Relaxed structures: amorphous Hf69La31 oxynitride with 33% N

A learned potential made each cell by melting and quenching, and DFT then relaxed it at 0 K.

A cell of the glass, with its volume free (Hf27La12N20O42), relaxed in r2SCAN+rVV10:
101
Lattice="11.3381 0 0 0 11.3381 0 0 0 11.3381" pbc="T T T"
O 5.411 5.135 0.229
La 0.433 9.294 0.186
O 7.933 7.949 0.276
N 9.636 10.54 0.323
O 5.506 2.304 0.37
Hf 1.29 3.656 0.482
O 2.101 11.232 0.463
Hf 3.647 1.359 0.751
La 3.997 9.517 0.799
Hf 7.769 9.944 1.029
Hf 6.03 7.051 1.054
Hf 9.755 1.162 1.334
O 9.389 5.235 1.29
N 8.346 2.763 1.532
O 11.333 2.54 1.616
O 11.121 7.621 1.649
N 3.017 3.075 1.665
O 4.144 6.692 1.849
Hf 9.205 7.134 1.814
O 1.071 4.983 2.01
O 5.991 9.022 2.04
N 4.658 0.297 2.14
Hf 6.592 1.825 2.07
Hf 4.378 4.548 2.091
O 2.161 9.072 2.142
N 7.954 0.194 2.28
N 7.173 6.336 2.525
O 8.656 8.943 2.734
La 1.823 6.874 2.825
O 10.739 0.225 2.9
O 5.926 3.624 2.908
La 8.248 4.427 3.394
La 1.425 10.591 3.597
La 1.249 3.303 3.686
O 3.357 4.952 3.809
O 9.449 6.528 3.848
Hf 9.195 10.619 3.852
Hf 5.522 10.824 3.853
O 6.501 1.355 4.085
La 6.91 7.754 4.388
O 10.877 9.428 4.451
O 4.817 9.032 4.721
O 1.74 1.189 4.839
O 7.25 10.174 4.764
O 10.548 3.464 5.036
N 0.915 6.553 5.229
Hf 10.339 7.63 5.25
N 4.555 0.268 5.521
N 9.357 0.251 5.692
O 6.327 5.812 5.742
Hf 6.108 1.881 5.945
O 7.74 3.215 5.882
La 4.145 5.307 5.88
O 2.191 9.618 6.017
O 8.639 8.467 6.082
O 1.912 3.677 6.242
Hf 2.995 1.427 6.317
Hf 9.468 2.257 6.359
O 4.425 2.917 6.396
Hf 4.212 9.66 6.543
Hf 0.151 4.798 6.558
O 9.799 6.179 6.796
Hf 1.656 7.62 6.773
Hf 7.831 10.45 6.785
La 0.084 10.781 6.886
N 11.249 8.491 7.126
O 3.726 7.636 7.159
N 6.95 0.906 7.486
La 7.767 5.108 7.525
N 10.293 3.638 7.717
O 1.569 1.461 7.842
N 5.928 9.676 7.867
O 3.594 11.268 7.935
O 10.058 1.111 8.032
N 1.416 5.86 8.02
Hf 9.634 7.896 8.206
N 8.778 9.743 8.525
La 2.891 3.625 8.626
O 5.085 4.851 8.673
O 7.743 7.101 8.664
Hf 5.541 0.215 8.947
O 4.901 2.223 9.154
Hf 11.162 2.465 9.211
La 3.908 6.785 9.531
Hf 6.898 8.757 9.482
N 0.327 10.797 9.464
Hf 2.172 0.322 9.615
Hf 9.647 11.225 9.74
O 7.738 4.07 9.86
Hf 0.73 6.129 9.921
O 10.547 7.445 9.914
Hf 5.847 3.704 10.211
N 1.853 2.227 10.296
N 11.114 4.294 10.415
O 1.972 7.725 10.496
O 6.859 10.648 10.479
O 4.126 11.318 10.455
N 9.782 1.838 10.614
O 2.442 5.009 10.567
N 5.338 8.107 10.618
Hf 9.215 3.822 11.254

A cell of the glass, with its volume free (Hf26La12N20O40), relaxed in r2SCAN+rVV10:
98
Lattice="11.1916 0 0 0 11.1916 0 0 0 11.1916" pbc="T T T"
N 8.299 0.736 0
O 3.352 2.477 0.104
Hf 9.871 7.869 0.089
O 3.171 9.525 0.117
N 5.68 10.23 0.302
La 2.82 5.426 0.466
O 1.019 10.946 0.648
O 5.166 4.78 0.802
O 8.398 3.896 1.033
O 9.78 9.721 1.012
Hf 7.639 10.044 0.952
O 6.018 2.145 1.157
O 4.635 7.388 1.199
O 0.77 4.366 1.268
La 6.981 6.161 1.464
Hf 8.005 2.022 1.69
N 9.862 6.637 1.735
Hf 4.398 9.308 1.768
O 3.431 0.191 1.88
La 1.279 1.96 2.038
O 10.059 1.482 2.148
O 1.872 6.895 2.15
La 1.061 9.223 2.334
O 7.412 8.411 2.531
Hf 0.319 5.732 2.722
O 7.903 0.062 2.803
La 5.015 3.349 2.913
O 3.027 4.771 2.923
O 5.558 5.899 3.219
O 5.443 10.254 3.229
Hf 3.666 6.723 3.325
O 7.413 3.026 3.437
Hf 9.117 7.458 3.536
N 3.216 8.878 3.476
N 0.699 0.055 3.836
O 2.802 2.005 3.825
Hf 3.773 0.151 3.887
Hf 9.799 0.261 4.001
N 11.052 4.288 4.09
Hf 7.092 9.714 4.172
O 5.251 1.368 4.297
N 9.261 9.409 4.316
N 8.097 5.905 4.361
N 11.04 7.157 4.405
Hf 9.057 4.027 4.483
N 8.999 1.942 5.09
Hf 6.05 5.913 5.237
Hf 6.873 1.887 5.324
N 3.888 6.352 5.293
La 2.987 3.834 5.387
N 5.623 3.86 5.411
O 6.418 8.185 5.408
Hf 1.173 0.188 5.808
O 6.772 10.926 5.764
O 3.243 10.964 5.819
Hf 10.59 8.672 5.939
Hf 0.088 5.481 5.956
La 3.258 8.397 6.333
O 1.199 9.427 6.34
N 10.348 11.174 6.267
N 9.676 4.285 6.537
O 0.964 2.015 6.779
Hf 10.116 2.225 6.785
O 1.611 4.76 6.965
O 6.523 5.552 7.199
N 8.933 8.78 7.199
Hf 6.899 9.156 7.241
N 6.651 2.07 7.332
O 3.824 2.676 7.284
N 10.982 7.017 7.261
La 4.738 0.476 7.581
Hf 5.628 3.795 7.599
O 4.853 9.335 7.798
La 8.595 6.362 7.889
Hf 9.43 10.592 8.051
O 9.367 1.587 8.53
N 7.367 10.732 8.514
O 6.789 7.68 8.584
O 2.312 8.152 8.723
La 2.15 2.947 8.91
Hf 0.779 6.816 9.065
Hf 7.445 1.414 9.277
O 4.249 4.268 9.294
O 2.891 0.18 9.396
O 6.935 3.555 9.533
N 10.84 10.352 9.491
O 5.362 1.351 9.807
O 1.337 5.032 9.806
O 9.932 6.342 9.844
La 5.247 8.381 9.969
Hf 1.568 9.686 10.014
O 0.144 2.151 10.675
Hf 5.326 3.285 10.707
N 0.694 7.967 10.84
La 10.244 4.159 10.927
Hf 4.003 0.439 11.097
Hf 10.411 0.369 11.091
O 7.773 8.189 11.141

A cell of the glass, with its volume free (Hf27La12N20O42), relaxed in r2SCAN+rVV10:
101
Lattice="11.3468 0 0 0 11.3468 0 0 0 11.3468" pbc="T T T"
N 2.679 5.179 0.116
O 6.346 6.397 0.06
Hf 4.773 5.06 0.275
N 1.201 7.359 0.605
O 0.335 0.433 0.848
Hf 10.509 7.632 0.896
Hf 2.457 0.161 0.959
N 6.683 0.383 1.042
O 9.173 9.238 0.966
N 2.273 2.269 1.149
O 9.308 6.095 1.246
N 5.516 3.545 1.415
Hf 3.437 8.275 1.389
O 9.515 2.568 1.475
O 0.085 4.508 1.511
Hf 0.252 2.418 1.599
N 5.229 9.336 1.611
La 8.979 0.234 1.663
La 6.978 7.603 1.793
O 4.568 6.588 1.899
O 4.154 0.67 1.966
Hf 1.623 5.695 1.957
N 2.308 9.88 2.138
Hf 3.897 2.692 2.396
N 2.993 4.513 2.947
Hf 5.68 10.933 2.879
O 10.877 7.988 2.957
O 2.464 7.35 3.228
La 9.824 4.803 3.34
Hf 1.117 9.103 3.546
N 0.367 2.476 3.639
N 7.718 10.368 3.636
O 8.153 6.818 3.723
Hf 4.12 6.009 3.932
O 6.369 1.457 3.968
O 0.609 5.372 4.038
O 11.11 10.679 3.978
O 5.816 4.944 4.089
N 3.501 2.254 4.412
Hf 1.945 3.627 4.581
La 9.229 8.7 4.651
O 4.734 10.533 4.651
O 5.353 7.419 4.822
Hf 7.733 0.524 4.981
Hf 11.176 1.087 5.052
Hf 6.976 6.2 5.312
N 9.327 1.742 5.415
La 5.507 3.075 5.426
O 8.515 4.778 5.442
O 1.679 9.059 5.482
La 2.895 0.181 5.684
N 3.201 5.13 5.753
La 1.341 6.635 6.115
O 1.29 2.357 6.19
O 7.735 7.803 6.273
O 10.676 8.01 6.431
La 5.623 9.241 6.388
O 0.487 11.251 6.631
Hf 9.263 3.444 6.743
O 7.162 11.067 6.672
O 11.063 4.614 6.786
O 5.953 5.085 6.848
O 7.361 2.841 7.319
O 4.305 2.714 7.538
Hf 0.331 9.487 7.516
N 3.76 10.797 7.717
Hf 3.897 4.69 7.766
Hf 0.795 3.266 7.893
O 10.354 2.272 8.176
La 9.622 6.772 8.185
O 4.617 8.095 8.151
N 1.621 7.81 8.362
La 7.852 0.881 8.549
O 8.928 4.578 8.464
O 9.877 9.901 8.475
Hf 6.883 4.55 8.623
N 2.109 4.649 8.729
O 7.382 6.543 8.778
Hf 4.038 1.204 8.965
O 1.957 1.843 9.037
Hf 3.087 9.289 9.029
O 1.255 10.233 9.2
N 5.046 5.302 9.429
Hf 5.766 7.335 9.643
N 5.897 0.68 9.709
La 11.29 0.634 9.769
O 11.118 5.644 9.812
Hf 1.547 6.411 10.002
O 7.396 3.229 10.204
N 6.869 9.119 10.198
O 9.923 7.842 10.285
Hf 8.843 9.496 10.273
N 4.25 2.734 10.469
O 9.082 0.148 10.572
Hf 2.322 3.308 10.638
O 3.503 10.908 10.631
O 0.193 2.881 10.719
O 3.89 8.19 10.68
La 9.623 4.232 10.952
Hf 5.632 10.463 11.123
Hf 6.096 2.178 11.322
